Relaxed surfaces of Mg2TaAlB8 (P6/mmm)

Miller indices refer to the conventional cell with roughly a = 3.0 Å, c = 13.7 Å. A slab's termination, or an adsorbate's site, needn't be the most stable one. Unless it was free, the lattice is the bulk crystal's, which may come from another functional.

A (0001) slab (2 Al, 16 B, 4 Mg and 2 Ta atoms), relaxed in r2SCAN with the first 10 atoms held:
24
Lattice="3.0341 0 0 0 5.2552 0 0 0 28.6405" pbc="T T F"
B 1.517 0.876 12.681
B 0 1.752 12.681
B 0 3.503 12.681
B 1.517 4.379 12.681
Mg 0 0 14.504
Mg 1.517 2.628 14.504
B 1.517 0.876 16.273
B 0 1.752 16.273
B 0 3.503 16.273
B 1.517 4.379 16.273
Mg 0 0 7.592
B 1.517 0.893 9.305
B 0 1.762 9.312
B 0 3.493 9.312
B 1.517 4.362 9.305
Ta 0 0 10.98
Ta 1.517 2.628 10.983
Al 0 0 17.891
Al 1.517 2.628 17.859
B 1.517 0.867 19.404
B 0 1.731 19.414
B 0 3.524 19.414
B 1.517 4.388 19.404
Mg 1.517 2.628 21.096

A (0001) slab (1 Al, 8 B, 2 Mg and 1 Ta atoms), relaxed in r2SCAN with the first 4 atoms held:
12
Lattice="3.0341 0 0 -1.517 2.6276 0 0 0 26.8716" pbc="T T F"
Mg 0 0 12.367
B 1.517 0.876 14.19
B 0 1.752 14.19
Ta 0 0 15.894
B 1.517 0.876 7.481
B 0 1.752 7.481
Al 0 0 8.963
B 1.517 0.876 10.606
B 0 1.752 10.606
B 1.517 0.876 17.591
B 0 1.752 17.591
Mg 0 0 19.448
